Relaxed point defects in SmPrAl2O6 (R32)

Each is one defect in a periodic cell, named by the atoms that it adds and removes. Nearby atoms may have rearranged, and its site needn't be the most stable one. Unless it was free, the lattice is the bulk crystal's, which may come from another functional.

One interstitial H atom (Al4HO12Pr2Sm2), relaxed in r2SCAN with the lattice free:
21
Lattice="5.3912 0.1509 -0.2096 2.5645 -4.5312 -0.0587 -10.2687 5.9256 -8.388" pbc="T T T"
O -3.563 3.736 -8.588
O -7.189 5.715 -8.212
Al -5.016 2.842 -7.485
H -6.039 5.064 -7.28
O -5.352 4.664 -6.666
O -1.119 2.255 -6.563
Pr -2.502 4.475 -6.374
O -3.865 2.522 -6.114
Al -2.515 1.52 -5.325
O -1.276 0.429 -4.485
Sm 2.785 -1.468 -4.362
O 1.482 0.818 -4.436
O -2.192 2.905 -4.137
Al 0.129 -0.016 -3.285
O -0.067 1.602 -2.357
O 4.147 -0.705 -2.321
Pr -2.537 1.431 -2.12
O 1.475 -0.513 -2.043
Al 2.757 -1.523 -1.155
O 4.038 -2.609 -0.36
Sm 0.118 0.037 -0.207
